Relaxed structures from a DFT study of these cases:
- an O vacancy with added H near the interface of nitrided SiO2 on the polar faces of 4H-SiC
- an O vacancy near the interface of nitrided SiO2 on the polar faces of 4H-SiC

They can include metastable forms and reference structures, such as a clean host or a free molecule. Learned potentials proposed many of the starting structures, and made any amorphous part.

A periodic cell (C83H4N13O62Si122, charge +1), relaxed in r2SCAN:
284
Lattice="11.0972 0 0 -0.4268 11.089 0 -0.4669 -0.38 26.8402" pbc="T T T"
C 7.997 0.704 0.535
C 2.038 2.056 0.712
C 3.295 7.284 0.705
C 0.217 7.954 0.694
C 10.15 2.938 0.778
C 6.348 6.513 0.756
N 5.015 1.378 0.914
C 1.225 5.061 0.862
N 8.386 8.785 0.878
N 5.414 9.563 0.858
N 2.46 10.248 0.931
N 10.555 10.971 0.889
N 7.107 3.608 0.959
N 4.204 4.283 0.959
N 9.265 5.825 0.985
Si 9.74 1.131 1.306
Si 5.037 7.853 1.288
Si 2.004 8.552 1.338
Si 10.053 9.291 1.301
Si 7.113 10.005 1.253
Si 1.586 0.316 1.368
Si 6.692 1.902 1.35
Si 3.775 2.587 1.37
Si 0.775 3.336 1.429
Si 8.787 4.137 1.426
Si 5.854 4.774 1.439
Si 2.955 5.513 1.435
Si 8.06 7.077 1.4
Si 4.15 10.756 1.363
Si -0.147 6.253 1.473
C 1.588 0.377 3.247
C 9.693 1.134 3.204
C 6.72 1.855 3.236
C 5.003 7.771 3.196
C 2.002 8.496 3.227
C 10.134 9.239 3.207
C 7.138 10.028 3.178
C 4.152 10.732 3.244
C 3.722 2.59 3.256
C 0.756 3.332 3.287
C 8.843 4.087 3.287
C 5.865 4.825 3.297
C 2.892 5.561 3.294
C -0.11 6.287 3.315
C 7.99 7.054 3.27
Si 8.846 10.487 3.845
Si 6.287 0.139 3.877
Si 3.298 0.867 3.893
Si 0.309 1.603 3.885
Si 8.417 2.352 3.886
Si 5.437 3.087 3.9
Si 2.463 3.827 3.916
Si 10.557 4.56 3.922
Si 7.567 5.327 3.919
Si 4.594 6.061 3.907
Si 1.601 6.786 3.91
Si 9.698 7.538 3.906
Si 6.71 8.296 3.859
Si 3.72 9.005 3.866
Si 0.73 9.737 3.876
C 8.845 10.479 5.748
C 6.285 0.136 5.775
C 3.299 0.871 5.782
C 0.309 1.605 5.772
C 8.421 2.35 5.776
C 5.441 3.091 5.784
C 2.456 3.832 5.793
C 10.558 4.567 5.796
C 7.567 5.322 5.796
C 4.59 6.061 5.789
C 1.597 6.789 5.795
C 9.697 7.536 5.788
C 6.705 8.28 5.764
C 3.72 9.002 5.769
C 0.736 9.734 5.769
Si 1.59 0.369 6.397
Si 9.698 1.109 6.391
Si 6.716 1.857 6.413
Si 3.737 2.598 6.41
Si 0.744 3.333 6.407
Si 8.842 4.082 6.404
Si 5.862 4.822 6.419
Si 2.885 5.561 6.415
Si -0.119 6.303 6.409
Si 7.988 7.048 6.415
Si 5.004 7.782 6.415
Si 2.017 8.512 6.421
Si 10.126 9.257 6.409
Si 7.137 9.997 6.403
Si 4.151 10.727 6.41
C 1.592 0.364 8.275
C 9.698 1.103 8.269
C 6.715 1.861 8.301
C 3.741 2.602 8.286
C 0.744 3.335 8.285
C 8.836 4.087 8.275
C 5.857 4.82 8.305
C 2.886 5.561 8.291
C -0.125 6.308 8.284
C 7.989 7.044 8.306
C 5.001 7.777 8.305
C 2.014 8.51 8.316
C 10.127 9.259 8.301
C 7.135 9.993 8.295
C 4.148 10.726 8.305
Si -0.109 -0.106 8.932
Si 7.995 0.627 8.931
Si 5.006 1.365 8.937
Si 2.042 2.078 8.886
Si 10.102 2.837 8.865
Si 7.139 3.591 8.933
Si 4.152 4.325 8.945
Si 1.172 5.094 8.889
Si 9.276 5.804 8.93
Si 6.28 6.546 8.941
Si 0.3 8.021 8.949
Si 8.42 8.771 8.937
Si 5.429 9.494 8.944
Si 3.296 7.278 8.954
Si 2.438 10.234 8.952
C 2.051 2.067 10.747
C 10.094 2.835 10.714
C 1.172 5.105 10.75
C -0.102 -0.098 10.838
C 7.996 0.632 10.828
C 5 1.365 10.831
C 7.146 3.596 10.827
C 9.279 5.8 10.832
C 6.282 6.544 10.837
C 8.422 8.778 10.831
C 5.422 9.484 10.844
C 4.154 4.327 10.853
C 3.287 7.27 10.861
C 0.287 8.017 10.859
C 2.431 10.229 10.864
Si 0.74 3.333 11.154
Si 9.716 1.143 11.437
Si 6.707 1.872 11.44
Si 8.873 4.064 11.437
Si 7.997 7.047 11.437
Si 1.596 0.394 11.502
Si 3.712 2.599 11.461
Si 5.872 4.821 11.476
Si 2.852 5.54 11.489
Si -0.114 6.275 11.487
Si 4.993 7.752 11.492
Si 1.992 8.495 11.489
Si 10.125 9.28 11.477
Si 7.127 9.999 11.455
Si 4.147 10.725 11.463
C 0.742 3.327 12.879
C 9.732 1.17 13.337
C 6.691 1.883 13.31
C 8.004 7.057 13.303
C 7.118 10.008 13.344
C 3.695 2.609 13.372
C 8.908 4.051 13.358
C 5.91 4.831 13.391
C 2.832 5.503 13.429
C -0.121 6.252 13.444
C 4.975 7.724 13.416
C 1.974 8.486 13.377
C 10.118 9.311 13.39
C 4.143 10.712 13.355
C 1.598 0.415 13.497
Si 6.262 0.159 13.946
Si 0.365 1.838 13.903
Si 8.413 2.359 13.926
Si 2.22 3.735 13.893
Si -0.367 4.381 13.903
Si 7.666 5.329 13.924
Si 3.691 8.984 13.934
Si 8.811 10.554 13.949
Si 3.34 0.887 14.008
Si 5.429 3.127 13.986
Si 9.682 7.58 13.958
Si 6.706 8.264 13.974
Si 4.559 5.965 14.052
Si 1.574 6.732 14.08
Si 0.722 9.744 14.075
C 0.743 3.3 15.2
O 7.947 5.449 15.544
H 6.718 8.256 15.456
O 3.643 0.968 15.637
O 8.395 2.196 15.568
O 3.493 8.943 15.562
O 8.562 10.741 15.589
N 6.309 0.409 15.694
O 4.563 5.689 15.697
N 9.51 7.768 15.675
N 5.382 3.105 15.751
N 0.737 9.427 15.83
N 1.638 6.796 15.865
Si 7.93 0.759 16.193
Si 5.065 1.465 16.289
H 0.727 3.274 16.289
Si 2.137 8.44 16.294
Si 8.988 6.312 16.431
Si 5.015 4.498 16.722
O 10.36 5.436 16.705
Si -0.621 8.768 16.703
Si 0.614 6.252 17.166
O 6.12 5.162 17.724
O 0.031 7.675 17.738
O 7.919 0.883 17.776
O 3.904 3.938 17.815
O 8.235 6.755 17.765
O 2.585 8.425 17.83
O 9.743 9.672 17.834
O 4.91 1.52 17.91
Si 6.872 6.346 18.516
O 1.162 5.646 18.603
Si 3.988 2.595 18.726
O 5.958 7.677 18.677
O 0.282 0.64 18.807
O 2.51 1.991 18.958
Si 9.999 10.471 19.206
Si 7.616 0.391 19.271
O 6.027 10.342 19.324
Si 2.471 8.854 19.363
O 2.074 10.42 19.403
Si 1.717 0.741 19.554
Si 5.536 8.835 19.727
O 9.003 -0.218 19.796
O 7.42 5.823 19.944
Si 0.674 6.381 19.992
O 3.949 8.769 20.001
O 10.142 6.213 20.129
O 1.441 7.824 20.114
O 7.381 1.731 20.151
O 4.611 2.828 20.198
O -0.388 9.808 20.551
Si 8.79 5.524 20.744
O 8.913 3.896 20.867
O 6.231 8.443 21.13
O 1.393 0.887 21.157
Si 7.904 2.71 21.339
O 1.183 5.633 21.385
Si 5.113 2.627 21.705
Si 0.194 10.685 21.805
O 6.529 3.384 21.913
O 7.578 10.441 22.149
O 5.367 1.094 22.166
O 8.578 6.134 22.223
O 8.646 1.847 22.498
Si 6.596 9.213 22.483
O 3.931 3.183 22.689
O 10.52 0.054 22.766
O 1.258 9.918 22.767
Si 8.961 0.332 22.991
Si 1.231 5.867 22.956
O 5.295 9.814 23.228
O 7.329 8.175 23.439
Si 5.272 0.237 23.537
Si 7.717 6.623 23.474
O 2.408 6.805 23.46
O 1.708 4.311 23.59
O 6.379 5.72 23.646
O -0.119 6.153 23.738
O 3.717 0.209 23.916
H 0.967 3.748 23.904
Si 3.255 3.624 24.052
Si 2.012 10.352 24.138
O 8.627 0.008 24.56
O 4.152 4.74 24.737
O 4.593 7.353 24.697
O 6.151 0.88 24.757
Si 5.302 5.9 24.822
O 8.606 6.546 24.807
Si 2.994 7.512 24.807
O 2.496 9.018 24.887
O 2.652 2.526 25.038
O 1.477 0.134 25.099
O 0.022 2.274 25.148
Si 10.089 6.08 25.12
O 8.298 2.363 25.324
O 9.995 4.48 25.412
Si 7.611 0.863 25.508
Si 1.433 1.631 25.702
Si 9.745 2.924 25.814
O 2.537 6.682 26.121
O -0.29 7.16 26.113
O 6.113 5.845 26.199
H 0.8 4.697 26.612

A periodic cell (C83H4N13O62Si122, charge +1), relaxed in r2SCAN:
284
Lattice="11.0972 0 0 -0.4268 11.089 0 -0.4669 -0.38 26.8402" pbc="T T T"
C 7.978 0.706 0.545
C 2.021 2.066 0.708
C 3.282 7.297 0.696
C 0.205 7.953 0.692
C 10.122 2.945 0.796
C 6.331 6.522 0.759
N 4.999 1.382 0.92
C 1.208 5.063 0.862
N 8.369 8.79 0.885
N 5.399 9.568 0.864
N 2.443 10.253 0.935
N 10.538 10.975 0.894
N 7.089 3.613 0.969
N 4.188 4.289 0.965
N 9.247 5.83 0.997
Si 9.723 1.138 1.312
Si 5.022 7.859 1.293
Si 1.989 8.557 1.338
Si 10.039 9.294 1.299
Si 7.098 10.01 1.258
Si 1.57 0.328 1.362
Si 6.674 1.907 1.355
Si 3.754 2.593 1.365
Si 0.757 3.337 1.429
Si 8.769 4.14 1.435
Si 5.836 4.78 1.44
Si 2.939 5.518 1.425
Si 8.043 7.081 1.406
Si 4.133 10.762 1.365
Si -0.164 6.254 1.473
C 1.573 0.382 3.248
C 9.678 1.137 3.213
C 6.704 1.859 3.243
C 4.988 7.776 3.202
C 1.988 8.5 3.23
C 10.12 9.242 3.209
C 7.123 10.031 3.185
C 4.137 10.736 3.249
C 3.707 2.595 3.258
C 0.74 3.337 3.292
C 8.826 4.092 3.299
C 5.85 4.831 3.302
C 2.877 5.568 3.291
C -0.125 6.29 3.319
C 7.975 7.059 3.278
Si 8.832 10.489 3.848
Si 6.271 0.142 3.881
Si 3.282 0.872 3.893
Si 0.295 1.607 3.887
Si 8.402 2.356 3.892
Si 5.421 3.092 3.901
Si 2.448 3.832 3.914
Si 10.542 4.564 3.926
Si 7.551 5.331 3.925
Si 4.578 6.065 3.908
Si 1.586 6.79 3.91
Si 9.684 7.542 3.908
Si 6.695 8.3 3.863
Si 3.705 9.01 3.868
Si 0.716 9.742 3.876
C 6.271 0.138 5.782
C 3.286 0.874 5.787
C 0.296 1.608 5.778
C 8.408 2.352 5.784
C 5.428 3.094 5.789
C 2.443 3.836 5.797
C 10.544 4.57 5.803
C 7.553 5.325 5.804
C 4.575 6.064 5.794
C 1.583 6.792 5.799
C 9.684 7.538 5.794
C 6.691 8.283 5.771
C 3.707 9.005 5.774
C 0.723 9.737 5.773
C 8.832 10.481 5.754
Si 1.577 0.371 6.399
Si 9.686 1.111 6.395
Si 6.703 1.86 6.417
Si 3.723 2.601 6.412
Si 0.732 3.336 6.409
Si 8.829 4.085 6.408
Si 5.848 4.825 6.422
Si 2.872 5.564 6.417
Si -0.132 6.305 6.412
Si 7.974 7.051 6.419
Si 4.99 7.785 6.418
Si 2.003 8.514 6.423
Si 10.113 9.259 6.412
Si 7.124 9.999 6.407
Si 4.137 10.73 6.413
C 1.581 0.365 8.282
C 9.687 1.104 8.276
C 6.703 1.862 8.308
C 3.729 2.603 8.292
C 0.733 3.336 8.291
C 8.824 4.089 8.282
C 5.844 4.822 8.312
C 2.874 5.563 8.297
C -0.136 6.309 8.29
C 7.978 7.046 8.314
C 4.989 7.778 8.312
C 2.002 8.512 8.323
C 10.116 9.26 8.308
C 7.124 9.995 8.303
C 4.136 10.727 8.312
Si -0.12 -0.106 8.937
Si 7.983 0.629 8.936
Si 4.994 1.366 8.941
Si 2.031 2.078 8.89
Si 10.09 2.838 8.869
Si 7.128 3.592 8.937
Si 4.141 4.327 8.948
Si 1.16 5.095 8.892
Si 9.264 5.805 8.934
Si 6.269 6.547 8.946
Si 8.409 8.773 8.942
Si 5.417 9.496 8.948
Si 3.285 7.28 8.958
Si 0.289 8.023 8.953
Si 2.427 10.236 8.956
C 10.084 2.835 10.721
C -0.112 -0.099 10.847
C 7.986 0.633 10.836
C 4.99 1.365 10.839
C 2.042 2.066 10.755
C 7.135 3.596 10.834
C 1.162 5.105 10.756
C 9.268 5.801 10.839
C 6.273 6.545 10.845
C 8.412 8.778 10.841
C 4.144 4.327 10.86
C 3.277 7.271 10.869
C 0.278 8.018 10.867
C 5.412 9.485 10.852
C 2.421 10.229 10.873
Si 0.73 3.332 11.158
Si 9.706 1.143 11.442
Si 6.697 1.872 11.446
Si 8.863 4.063 11.441
Si 7.988 7.047 11.444
Si 1.587 0.392 11.508
Si 3.702 2.598 11.466
Si 5.862 4.821 11.48
Si 2.843 5.539 11.49
Si -0.124 6.275 11.489
Si 4.984 7.752 11.497
Si 1.983 8.496 11.494
Si 10.116 9.279 11.484
Si 7.118 9.999 11.461
Si 4.138 10.726 11.469
C 0.734 3.324 12.884
C 9.724 1.169 13.345
C 6.682 1.882 13.319
C 7.997 7.056 13.315
C 3.686 2.608 13.381
C 8.899 4.05 13.365
C 5.9 4.83 13.399
C 2.825 5.501 13.434
C 4.968 7.723 13.425
C 1.967 8.486 13.389
C 10.11 9.307 13.404
C 7.11 10.008 13.353
C 4.135 10.711 13.366
C 1.589 0.412 13.512
C -0.129 6.25 13.452
Si 0.356 1.836 13.91
Si 8.405 2.358 13.933
Si 2.213 3.733 13.897
Si -0.376 4.378 13.905
Si 7.656 5.326 13.927
Si 3.686 8.983 13.942
Si 6.255 0.159 13.956
Si 3.331 0.886 14.019
Si 5.42 3.126 13.993
Si 9.676 7.577 13.967
Si 6.698 8.264 13.982
Si 8.803 10.553 13.958
Si 4.551 5.964 14.057
Si 1.568 6.73 14.073
Si 0.712 9.741 14.087
C 0.736 3.299 15.205
H 6.713 8.255 15.464
O 3.637 0.968 15.649
O 8.39 2.193 15.576
O 7.931 5.442 15.552
O 3.493 8.938 15.575
O 8.558 10.735 15.6
N 6.303 0.409 15.706
O 4.549 5.689 15.705
N 9.519 7.75 15.694
N 5.374 3.106 15.762
N 1.634 6.792 15.869
N 0.73 9.411 15.852
Si 7.926 0.756 16.2
Si 5.059 1.465 16.3
H 0.72 3.269 16.295
Si 2.137 8.438 16.301
Si 8.979 6.294 16.434
Si 5.008 4.5 16.73
O 10.354 5.409 16.7
Si -0.623 8.749 16.728
Si 0.608 6.225 17.135
O 6.112 5.177 17.728
O 7.93 0.874 17.783
O 3.907 3.943 17.835
O 8.251 6.73 17.784
O 0.02 7.63 17.776
O 2.559 8.425 17.847
O 4.902 1.519 17.923
O 9.758 9.65 17.866
Si 6.873 6.35 18.523
O 1.146 5.635 18.603
O 5.984 7.698 18.681
O 0.306 0.635 18.802
Si 4.006 2.603 18.753
O 2.515 2.025 19.005
Si 10.017 10.476 19.222
Si 7.639 0.407 19.287
O 6.047 10.359 19.349
Si 2.501 8.889 19.371
O 2.112 10.45 19.421
Si 1.726 0.757 19.576
Si 5.567 8.848 19.744
O 9.026 -0.207 19.812
Si 0.601 6.51 19.872
O 7.41 5.821 19.954
O 3.972 8.77 19.999
O 7.431 1.766 20.139
O 1.456 7.854 20.137
O 4.639 2.845 20.215
O 10.126 6.271 20.163
O -0.361 9.809 20.557
Si 8.766 5.548 20.777
O 8.951 3.928 20.887
O 6.249 8.444 21.146
O 1.377 0.899 21.169
H 1.411 4.693 21.154
O 1.206 5.624 21.343
Si 7.94 2.726 21.35
Si 5.155 2.632 21.729
Si 0.201 10.686 21.829
O 6.569 3.408 21.908
O 5.46 1.092 22.137
O 8.563 6.181 22.233
O 7.575 10.448 22.164
O 8.678 1.85 22.497
Si 6.591 9.222 22.506
O 3.996 3.132 22.733
O 10.515 0.026 22.779
O 1.277 9.927 22.775
Si 8.964 0.335 23.011
Si 1.288 5.823 23.094
O 5.275 9.821 23.222
O 1.851 4.375 23.428
O 2.323 6.977 23.435
Si 5.279 0.258 23.517
Si 7.704 6.637 23.507
O 7.312 8.189 23.476
O 6.385 5.713 23.659
O -0.132 6.127 23.725
O 3.712 0.282 23.833
Si 3.195 3.661 24.018
Si 2.042 10.402 24.134
O 8.616 0.017 24.573
O 4.588 7.339 24.644
O 6.136 0.87 24.764
O 4.161 4.719 24.752
Si 5.284 5.88 24.822
O 8.614 6.553 24.819
Si 3.007 7.578 24.795
O 2.598 9.11 24.906
O 2.608 2.571 25.042
O 1.5 0.157 25.099
Si 10.089 6.055 25.124
O -0.07 2.171 25.196
O 8.254 2.372 25.342
O 9.968 4.468 25.437
Si 7.591 0.867 25.52
Si 1.404 1.667 25.681
Si 9.716 2.91 25.823
O 2.532 6.74 26.102
O -0.289 7.145 26.112
O 6.101 5.88 26.201
H 0.781 4.686 26.611

A periodic cell (C83H4N13O62Si122, charge -1), relaxed in r2SCAN:
284
Lattice="11.0972 0 0 -0.4268 11.089 0 -0.4669 -0.38 26.8402" pbc="T T T"
C 7.989 0.71 0.545
C 0.226 7.94 0.639
C 2.028 2.062 0.736
C 3.308 7.305 0.719
C 10.135 2.945 0.798
C 6.337 6.537 0.75
N 5.007 1.381 0.932
C 1.225 5.059 0.862
N 8.376 8.792 0.886
N 5.41 9.572 0.88
N 10.547 10.975 0.898
N 7.095 3.614 0.969
N 4.193 4.289 0.984
N 9.243 5.826 1.015
N 2.451 10.256 0.959
Si 9.734 1.143 1.302
Si 6.683 1.908 1.347
Si 5.033 7.864 1.31
Si 1.997 8.553 1.33
Si 10.057 9.283 1.266
Si 7.109 10.014 1.251
Si 1.579 0.329 1.363
Si 3.757 2.594 1.363
Si 0.768 3.337 1.425
Si 8.781 4.14 1.423
Si 5.843 4.788 1.419
Si 2.948 5.525 1.426
Si -0.156 6.253 1.433
Si 8.049 7.08 1.397
Si 4.139 10.762 1.361
C 9.686 1.138 3.213
C 6.712 1.863 3.244
C 4.999 7.783 3.221
C 1.994 8.502 3.235
C 10.132 9.239 3.198
C 7.133 10.034 3.188
C 1.578 0.382 3.257
C 3.715 2.596 3.265
C 0.747 3.339 3.297
C 8.832 4.091 3.298
C 5.859 4.838 3.296
C 2.885 5.569 3.3
C -0.117 6.292 3.302
C 7.981 7.064 3.279
C 4.144 10.738 3.255
Si 8.843 10.489 3.836
Si 6.279 0.145 3.876
Si 3.288 0.874 3.891
Si 0.301 1.61 3.883
Si 8.409 2.357 3.885
Si 5.428 3.097 3.894
Si 2.455 3.834 3.912
Si 10.548 4.568 3.913
Si 7.559 5.334 3.915
Si 4.585 6.068 3.905
Si 1.59 6.79 3.902
Si 9.694 7.541 3.894
Si 6.704 8.304 3.864
Si 3.71 9.012 3.868
Si 0.722 9.741 3.87
C 6.276 0.142 5.783
C 3.289 0.877 5.79
C 0.299 1.611 5.779
C 8.412 2.354 5.784
C 5.432 3.099 5.788
C 2.447 3.838 5.8
C 10.547 4.574 5.799
C 7.556 5.329 5.802
C 4.58 6.067 5.796
C 1.586 6.794 5.798
C 9.689 7.541 5.788
C 6.696 8.287 5.775
C 3.709 9.009 5.779
C 0.725 9.74 5.774
C 8.837 10.483 5.751
Si 1.579 0.374 6.395
Si 9.689 1.113 6.39
Si 6.706 1.864 6.412
Si 3.727 2.604 6.408
Si 0.734 3.34 6.404
Si 8.832 4.088 6.402
Si 5.852 4.828 6.418
Si 2.874 5.567 6.412
Si -0.13 6.308 6.406
Si 7.979 7.054 6.413
Si 4.994 7.788 6.415
Si 2.005 8.517 6.418
Si 10.116 9.261 6.406
Si 7.129 10.003 6.403
Si 4.14 10.733 6.411
C 1.581 0.369 8.28
C 9.686 1.108 8.274
C 6.703 1.866 8.307
C 3.73 2.607 8.291
C 0.732 3.341 8.289
C 8.824 4.092 8.279
C 5.845 4.825 8.311
C 2.874 5.566 8.295
C -0.137 6.313 8.287
C 7.978 7.049 8.311
C 4.989 7.782 8.311
C 2.002 8.515 8.321
C 10.115 9.264 8.305
C 7.124 9.999 8.302
C 4.137 10.731 8.312
Si -0.12 -0.102 8.934
Si 7.983 0.633 8.934
Si 4.994 1.37 8.94
Si 2.03 2.083 8.888
Si 10.089 2.842 8.867
Si 7.128 3.597 8.935
Si 4.14 4.331 8.946
Si 1.159 5.099 8.89
Si 9.264 5.808 8.931
Si 6.269 6.551 8.943
Si 0.287 8.026 8.95
Si 8.409 8.776 8.939
Si 5.417 9.499 8.946
Si 3.284 7.284 8.955
Si 2.426 10.24 8.953
C 10.079 2.84 10.719
C -0.115 -0.093 10.842
C 7.982 0.637 10.834
C 4.987 1.369 10.838
C 2.037 2.073 10.752
C 7.132 3.601 10.833
C 1.157 5.11 10.753
C 9.264 5.804 10.836
C 6.268 6.549 10.841
C 8.409 8.783 10.835
C 5.408 9.488 10.849
C 4.14 4.332 10.857
C 3.273 7.275 10.864
C 0.273 8.022 10.861
C 2.417 10.234 10.868
Si 0.725 3.339 11.158
Si 9.703 1.148 11.443
Si 6.694 1.877 11.447
Si 8.858 4.068 11.445
Si 7.983 7.052 11.44
Si 1.583 0.399 11.507
Si 3.697 2.604 11.466
Si 5.857 4.825 11.481
Si 2.837 5.544 11.49
Si -0.129 6.281 11.492
Si 4.978 7.755 11.497
Si 1.977 8.5 11.491
Si 10.112 9.285 11.481
Si 7.114 10.003 11.46
Si 4.134 10.729 11.468
C 0.723 3.333 12.883
C 9.717 1.175 13.343
C 6.676 1.887 13.317
C 7.988 7.063 13.304
C 7.103 10.012 13.348
C 3.679 2.614 13.377
C 8.89 4.054 13.369
C 5.892 4.834 13.396
C 2.813 5.507 13.424
C -0.14 6.257 13.445
C 4.958 7.725 13.42
C 1.958 8.489 13.374
C 10.105 9.317 13.39
C 4.128 10.714 13.361
C 1.584 0.42 13.501
Si 0.35 1.843 13.909
Si 8.397 2.36 13.941
Si 2.204 3.741 13.896
Si -0.384 4.389 13.913
Si 7.647 5.337 13.931
Si 3.672 8.984 13.94
Si 6.247 0.163 13.956
Si 3.326 0.891 14.017
Si 5.413 3.13 13.999
Si 9.665 7.59 13.968
Si 6.689 8.266 13.978
Si 8.797 10.556 13.955
Si 4.536 5.963 14.059
Si 1.555 6.735 14.085
Si 0.711 9.745 14.083
C 0.728 3.306 15.205
O 7.916 5.471 15.544
H 6.698 8.261 15.458
O 3.632 0.97 15.641
O 8.38 2.187 15.581
O 3.471 8.936 15.563
O 8.549 10.738 15.591
N 6.293 0.41 15.698
O 4.516 5.669 15.696
N 9.479 7.799 15.675
N 5.366 3.104 15.758
N 0.73 9.429 15.828
N 1.613 6.789 15.856
Si 7.915 0.748 16.213
Si 5.051 1.466 16.308
H 0.716 3.282 16.294
Si 2.121 8.423 16.312
Si 8.948 6.345 16.44
Si 4.981 4.492 16.742
O 10.317 5.458 16.676
Si -0.634 8.787 16.713
Si 0.583 6.245 17.172
O 6.086 5.186 17.707
O 8.169 6.803 17.747
O 0.023 7.683 17.712
O 7.903 0.842 17.79
O 3.889 3.911 17.834
O 2.595 8.374 17.832
O 4.91 1.519 17.922
O 9.766 9.695 17.854
Si 6.834 6.356 18.537
O 1.121 5.617 18.573
O 5.915 7.679 18.717
Si 3.978 2.575 18.771
O 0.247 0.654 18.882
O 2.51 1.935 18.954
Si 7.598 0.37 19.302
O 5.992 10.338 19.349
O 2.011 10.361 19.343
Si 9.996 10.456 19.266
Si 2.429 8.794 19.376
Si 1.711 0.701 19.586
Si 5.497 8.834 19.781
O 8.545 10.807 19.808
O 7.391 5.778 19.922
O 10.059 6.218 19.986
Si 0.619 6.299 20.021
O 3.906 8.771 20.023
O 7.404 1.734 20.138
O 1.4 7.761 20.088
O 4.59 2.8 20.236
O -0.388 9.798 20.604
Si 8.783 5.527 20.729
O 8.896 3.898 20.875
O 1.459 0.82 21.192
O 6.197 8.449 21.175
Si 7.89 2.716 21.351
O 0.978 5.513 21.352
Si 5.094 2.622 21.765
O 6.516 3.394 21.901
Si 0.223 10.656 21.874
O 5.46 1.077 22.143
O 8.561 6.207 22.163
O 7.606 10.395 22.175
H 3.044 5.611 22.316
O 8.616 1.825 22.5
Si 6.595 9.193 22.54
O 10.526 0.07 22.782
O 3.953 3.065 22.795
Si 1.612 5.737 22.886
O 1.262 9.904 22.863
Si 8.964 0.323 23.003
O 5.315 9.831 23.284
Si 5.278 0.263 23.532
Si 7.783 6.613 23.5
O 7.31 8.151 23.497
O 0.009 5.982 23.625
O 2.048 7.198 23.581
O 6.481 5.669 23.703
O 3.711 0.272 23.829
O 1.807 4.36 23.812
Si 3.205 3.651 24.105
Si 2.075 10.369 24.198
O 4.539 7.245 24.519
O 8.615 0.011 24.573
O 6.137 0.898 24.781
O 4.314 4.584 24.843
Si 5.31 5.848 24.792
O 8.766 6.558 24.752
Si 2.977 7.587 24.788
Si 10.272 6.029 24.962
O 2.737 9.164 25.03
O 2.731 2.48 25.146
O 1.524 0.124 25.166
O -0.029 2.154 25.224
O 8.291 2.374 25.349
Si 7.603 0.884 25.504
O 9.995 4.483 25.491
Si 1.451 1.654 25.695
Si 9.761 2.93 25.81
O 2.621 6.738 26.146
O -0.201 7.125 26.079
O 6.123 5.992 26.192
H 0.81 4.68 26.611
